Relaxed structures from a DFT study of Mg on In's site at the coherent twin boundary on (111) in InP (F-43m); a rotation twin

They can include metastable forms, forms that only their symmetry keeps from distorting, and reference structures, such as a clean host or a free molecule. Many lattices were held, and may come from another functional. Learned potentials proposed many of the starting structures, and made any amorphous part.

A periodic cell with the fault and a point defect at one site (119 In, 1 Mg and 120 P atoms, charge -1), relaxed in r2SCAN:
240
Lattice="12.6145 -7.283 0 0 14.566 0 0 0 34.3467" pbc="T T T"
P 0.001 -0.001 2.521
P 6.31 -3.644 2.563
P 10.52 -3.647 2.559
P 4.198 -0.006 2.558
P 8.41 -0.001 2.566
P 2.096 3.636 2.558
P 6.306 3.639 2.563
P 10.513 3.649 2.558
P 0.001 7.284 2.563
P 4.206 7.282 2.566
P 8.417 7.277 2.559
P 2.103 10.932 2.559
In 8.418 -4.861 3.408
In 2.069 -1.195 3.41
In 6.3 -1.212 3.409
In 10.515 -1.224 3.409
In 0.001 2.387 3.409
In 4.198 2.422 3.407
In 8.417 2.432 3.409
In 2.101 6.06 3.409
In 6.316 6.07 3.409
In 10.548 6.088 3.409
In 0.001 9.719 3.407
In 4.199 9.715 3.409
P 8.413 -4.858 5.992
P 2.107 -1.217 5.996
P 6.309 -1.216 5.993
P 10.513 -1.214 5.993
P 0.001 2.431 5.995
P 4.203 2.425 5.992
P 8.409 2.426 5.992
P 2.102 6.069 5.992
P 6.307 6.067 5.993
P 10.509 6.066 5.996
P 0.001 9.712 5.992
P 4.207 9.709 5.993
In 8.412 -2.43 6.849
In 6.306 1.212 6.849
In 10.513 1.215 6.848
In 4.204 4.853 6.849
In 2.103 8.497 6.849
In 6.31 8.495 6.849
In 10.517 -6.073 6.85
In 4.206 -2.429 6.853
In 2.099 1.21 6.85
In 0.001 4.854 6.852
In 8.411 4.854 6.852
In 0.001 12.142 6.85
P 10.512 -6.07 9.44
P 4.206 -2.429 9.441
P 8.41 -2.429 9.438
P 2.103 1.213 9.44
P 6.307 1.213 9.438
P 10.512 1.213 9.438
P 0 4.856 9.441
P 4.204 4.854 9.438
P 8.409 4.854 9.441
P 2.103 8.496 9.438
P 6.308 8.495 9.438
P 0 12.137 9.44
In 8.41 -4.856 10.293
In 2.103 -1.215 10.292
In 6.308 -1.215 10.293
In 10.511 -1.214 10.293
In 0 2.427 10.292
In 4.205 2.427 10.293
In 8.409 2.426 10.293
In 2.103 6.069 10.293
In 6.306 6.068 10.293
In 10.512 6.068 10.292
In 0 9.71 10.292
In 4.205 9.709 10.293
P 8.409 -4.855 12.872
P 2.102 -1.214 12.872
P 6.307 -1.214 12.872
P 10.512 -1.214 12.872
P 0 2.428 12.872
P 4.205 2.428 12.872
P 8.41 2.427 12.872
P 2.103 6.069 12.872
P 6.307 6.069 12.872
P 10.512 6.069 12.872
P 0 9.71 12.872
P 4.204 9.71 12.872
In 6.307 -3.642 13.729
In 10.512 -3.642 13.729
In 0 0 13.73
In 4.204 0 13.729
In 8.409 0 13.73
In 2.102 3.641 13.729
In 6.307 3.641 13.729
In 10.512 3.641 13.729
In 0 7.282 13.729
In 4.204 7.283 13.73
In 8.409 7.283 13.729
In 2.102 10.924 13.729
P 6.307 -3.641 16.307
P 10.512 -3.641 16.307
P 0 0 16.307
P 4.205 0.001 16.307
P 8.409 0 16.308
P 2.102 3.642 16.307
P 6.307 3.642 16.307
P 10.512 3.642 16.307
P 0 7.283 16.307
P 4.204 7.283 16.308
P 8.409 7.284 16.307
P 2.102 10.925 16.307
In 10.512 -6.069 17.167
In 4.204 -2.427 17.168
In 8.409 -2.428 17.168
In 2.102 1.214 17.167
In 6.307 1.215 17.168
In 10.512 1.214 17.168
In -0.001 4.856 17.168
In 4.205 4.855 17.168
In 8.409 4.856 17.168
In 2.102 8.497 17.168
In 6.307 8.498 17.168
In -0.001 12.139 17.167
P 10.512 -6.068 19.742
P 4.204 -2.427 19.742
P 8.409 -2.427 19.742
P 2.102 1.215 19.742
P 6.307 1.215 19.743
P 10.512 1.215 19.743
P 0 4.856 19.743
P 4.205 4.856 19.743
P 8.409 4.856 19.742
P 2.102 8.498 19.743
P 6.307 8.498 19.742
P 0 12.139 19.742
In 8.409 -4.855 20.605
In 2.102 -1.213 20.605
In 6.307 -1.213 20.605
In 10.511 -1.213 20.605
In -0.001 2.428 20.605
In 4.204 2.428 20.606
In 8.41 2.429 20.605
In 2.102 6.07 20.605
In 6.307 6.07 20.605
In 10.512 6.07 20.605
In -0.001 9.712 20.606
In 4.204 9.711 20.605
P 8.409 -4.854 23.177
P 2.102 -1.212 23.176
P 6.307 -1.212 23.176
P 10.511 -1.213 23.176
P 0 2.429 23.176
P 4.205 2.429 23.177
P 8.41 2.429 23.176
P 2.103 6.07 23.176
P 6.307 6.071 23.176
P 10.512 6.071 23.176
P 0 9.712 23.177
P 4.204 9.712 23.176
In 6.306 -3.64 24.044
In 10.512 -3.641 24.046
In 0 0.001 24.046
In 4.204 0.001 24.046
In 8.409 0.001 24.046
In 2.101 3.642 24.046
In 6.308 3.643 24.044
In 10.512 3.643 24.046
In 0 7.283 24.044
In 4.204 7.284 24.046
In 8.41 7.284 24.046
In 2.102 10.926 24.046
P 6.306 -3.64 26.62
P 10.514 -3.642 26.621
P 0 0.001 26.621
P 4.203 0.001 26.621
P 8.41 0.001 26.622
P 2.101 3.641 26.621
P 6.309 3.643 26.619
P 10.513 3.645 26.621
P 0 7.283 26.62
P 4.205 7.284 26.622
P 8.412 7.284 26.621
P 2.102 10.928 26.621
In 8.409 -4.854 27.483
In 2.101 -1.211 27.495
In 6.306 -1.212 27.485
In 10.512 -1.215 27.485
In 0 2.426 27.494
In 4.206 2.43 27.483
In 8.412 2.43 27.485
In 2.102 6.068 27.485
In 6.309 6.071 27.485
In 10.515 6.072 27.495
In 0 9.711 27.483
In 4.203 9.713 27.485
P 8.411 -4.855 30.048
P 4.205 2.428 30.048
P 0.001 9.712 30.048
P 2.095 -1.209 30.058
P 6.305 -1.212 30.053
P 10.513 -1.216 30.053
P 0.001 2.42 30.058
P 8.412 2.43 30.053
P 2.102 6.067 30.053
P 6.311 6.071 30.053
P 10.52 6.074 30.058
P 4.203 9.713 30.053
In 4.196 -2.421 30.918
In 8.407 -2.429 30.913
In 6.307 1.218 30.913
In 10.516 1.213 30.913
In 0.001 4.845 30.918
In 4.209 4.854 30.913
In 8.42 4.861 30.918
In 2.1 8.496 30.913
In 6.309 8.501 30.913
In 10.507 -6.065 30.951
In 2.109 1.218 30.951
In 0.001 12.131 30.952
P 10.553 -6.094 33.497
P 4.198 -2.423 33.488
P 8.41 -2.427 33.484
P 2.064 1.189 33.498
P 6.31 1.214 33.484
P 10.512 1.212 33.484
P 0 4.845 33.488
P 4.206 4.856 33.484
P 8.419 4.86 33.488
P 2.104 8.495 33.485
P 6.307 8.496 33.485
P 0.002 12.184 33.499
In 10.505 -3.681 34.318
In 6.301 -3.638 34.33
Mg 0.002 -0.001 34.34
In 4.177 0.025 34.318
In 8.411 0 34.334
In 2.11 3.603 34.317
In 6.316 3.646 34.329
In 10.55 3.654 34.318
In 0.001 7.273 34.329
In 4.206 7.283 34.334
In 8.44 7.308 34.318
In 2.067 10.937 34.318
